Relaxed structures: C2/m Nb6C5(110) on P4/mmm TiAl(001)

4 cells of Nb6C5(110) on 15 of TiAl(001), with [1-1-2] along [100]; the film is strained by +0.7% and −0.5% in the plane and +0.0% along its normal. The learned potential PET-MAD placed the film on the substrate, for up to three pairs of terminations. DFT then relaxed up to 6 Å on each side of the interface, with the rest of the substrate held and the rest of the film rigid, and the same atoms of each slab alone.

The strained slab of C2/m Nb6C5(110) alone (60 C and 72 Nb atoms), relaxed in r2SCAN+rVV10:
132
Lattice="8.4186 0 0 0 14.031 0 0 0 25.92" pbc="T T F"
Nb 4.524 2.888 6.546
Nb 0.315 6.396 6.546
Nb 4.524 9.904 6.546
Nb 0.315 13.411 6.546
C 0.868 1.33 6.748
C 5.077 4.838 6.748
C 0.868 8.345 6.748
C 5.077 11.853 6.748
Nb 1.37 3.364 7.227
Nb 5.579 6.871 7.227
Nb 1.37 10.379 7.227
Nb 5.579 13.887 7.227
C 6.182 2.099 7.362
C 1.973 5.607 7.362
C 6.182 9.115 7.362
C 1.973 12.623 7.362
Nb 2.623 0.678 7.804
Nb 6.832 4.186 7.804
Nb 2.623 7.693 7.804
Nb 6.832 11.201 7.804
C 3.186 2.798 8.178
C 7.395 6.306 8.178
C 3.186 9.814 8.178
C 7.395 13.322 8.178
Nb 7.857 1.455 8.495
Nb 3.648 4.963 8.495
Nb 7.857 8.471 8.495
Nb 3.648 11.978 8.495
C 0.205 3.482 8.949
C 4.415 6.99 8.949
C 0.205 10.498 8.949
C 4.415 14.005 8.949
Nb 4.917 2.015 9.346
Nb 0.708 5.523 9.346
Nb 4.918 9.03 9.346
Nb 0.708 12.538 9.346
Nb 2.072 2.849 10.089
Nb 6.281 6.357 10.089
Nb 2.072 9.865 10.089
Nb 6.281 13.373 10.089
C 6.804 1.364 10.473
C 2.594 4.871 10.473
C 6.804 8.379 10.473
C 2.594 11.887 10.473
Nb 7.516 3.441 10.911
Nb 3.307 6.948 10.911
Nb 7.516 10.456 10.911
Nb 3.307 13.964 10.911
C 3.796 2.069 11.239
C 8.005 5.577 11.239
C 3.796 9.084 11.239
C 8.005 12.592 11.239
Nb 0.161 0.63 11.696
Nb 4.37 4.138 11.696
Nb 0.161 7.646 11.696
Nb 4.37 11.154 11.696
C 0.802 2.782 11.978
C 5.011 6.29 11.978
C 0.802 9.797 11.978
C 5.011 13.305 11.978
Nb 5.645 1.421 12.27
Nb 1.436 4.929 12.27
Nb 5.645 8.437 12.27
Nb 1.436 11.945 12.27
C 6.219 3.496 12.723
C 2.01 7.004 12.723
C 6.219 10.511 12.723
C 2.01 14.019 12.723
Nb 2.504 2.119 13.05
Nb 6.713 5.627 13.05
Nb 2.504 9.134 13.05
Nb 6.713 12.642 13.05
C 7.429 0.677 13.489
C 3.219 4.184 13.489
C 7.429 7.692 13.489
C 3.219 11.2 13.489
Nb 7.956 2.707 13.864
Nb 3.747 6.215 13.864
Nb 7.956 9.722 13.864
Nb 3.747 13.23 13.864
Nb 0.862 0.03 14.618
Nb 5.072 3.537 14.618
Nb 0.862 7.045 14.618
Nb 5.072 10.553 14.618
C 1.402 2.071 14.999
C 5.611 5.578 14.999
C 1.402 9.086 14.999
C 5.611 12.594 14.999
Nb 6.306 0.659 15.432
Nb 2.096 4.167 15.432
Nb 6.306 7.675 15.432
Nb 2.096 11.183 15.432
C 6.825 2.767 15.759
C 2.616 6.274 15.759
C 6.825 9.782 15.759
C 2.616 13.29 15.759
Nb 3.215 1.322 16.128
Nb 7.424 4.83 16.128
Nb 3.215 8.338 16.128
Nb 7.424 11.845 16.128
C 3.836 3.472 16.531
C 8.045 6.98 16.531
C 3.836 10.488 16.531
C 8.045 13.995 16.531
Nb 0.293 2.103 16.801
Nb 4.502 5.611 16.801
Nb 0.293 9.119 16.801
Nb 4.502 12.626 16.801
C 5.027 0.677 17.309
C 0.818 4.185 17.309
C 5.027 7.692 17.309
C 0.818 11.2 17.309
Nb 5.554 2.826 17.596
Nb 1.344 6.334 17.596
Nb 5.554 9.842 17.596
Nb 1.344 13.35 17.596
C 2.064 1.386 18.046
C 6.274 4.893 18.046
C 2.064 8.401 18.046
C 6.274 11.909 18.046
Nb 2.671 3.378 18.288
Nb 6.88 6.886 18.288
Nb 2.671 10.393 18.288
Nb 6.88 13.901 18.288
Nb 3.809 0.785 18.998
Nb 8.018 4.293 18.998
Nb 3.809 7.801 18.998
Nb 8.018 11.308 18.998
C 4.261 2.623 19.385
C 0.052 6.13 19.385
C 4.261 9.638 19.385
C 0.052 13.146 19.385
